Pb2OPo (P4/nmm)

Pb2OPo was modelled from Sr2OPo (P4/nmm; itself a constructed crystal) by replacing Sr by Pb.

Structure relaxed by r2SCAN in the program VASP. Also run on that structure: the hybrid HSE06 (VASP). Relaxed separately: PBEsol (VASP) and the machine-learned potential PET-MAD-S 1.6.

Computing times, on virtual CPUs of a shared Intel Xeon server
Method | k-points | One run
r2SCAN (VASP) | 6×6×3 | 3.9 min on 2 CPUs
PBEsol (VASP) | 6×6×3 | 2.9 min on 1 CPU
mBJ (VASP) | 6×6×3 | 8.2 min on 1 CPU
RS-DDH (VASP) | 3×3×2 | 95 s on 16 CPUs
HSE06 (VASP) | 3×3×2 | 87 s on 16 CPUs
PET-MAD-S 1.6 | n/a | under 1 s on 1 CPU
One run is the wall time to compute the 8-atom cell from scratch, at fixed geometry with those k-points, plus any analysis of its bands, orbitals and charges, which differs between methods. One run of RS-DDH (VASP) leaves out the run for its permittivity.

Spin-orbit coupling is left out of the properties listed below, though the crystal holds Pb. Spin-orbit coupling splits the 6p bands of Po by 2 eV or more, so the gaps, masses and densities of states of a method without it are rough.

Property | r2SCAN | HSE06 | PBEsol | PET-MAD-S 1.6
Band gap (eV) | 0.80 | 0.91 | 0.42 | n/a
Formation energy (eV/atom) | −0.700 | n/a | −0.593 | n/a
Volume per atom (Å³) | 28.09 | n/a | 26.91 | 28.65
Harmonic-mean hole mass (m_e) | 0.21 | n/a | 0.18 | n/a
Highest TO phonon at Γ (cm⁻¹) | n/a | n/a | 363 | 388

In r2SCAN the gap is indirect; the valence edge is mainly Po p and Pb s; the conduction edge is mainly Pb p.

At 0 K, r2SCAN finds a vibration that is very soft or unstable.

The crystal is tetragonal (P4/nmm). Its primitive cell in extended XYZ format, in Å:
8
Lattice="4.7963 0 0 0 4.7963 0 0 0 9.7692" pbc="T T T"
O 2.398 0 0.852
O 0 2.398 8.917
Pb 0 0 0
Pb 2.398 2.398 0
Pb 2.398 0 3.134
Pb 0 2.398 6.636
Po 2.398 0 6.871
Po 0 2.398 2.898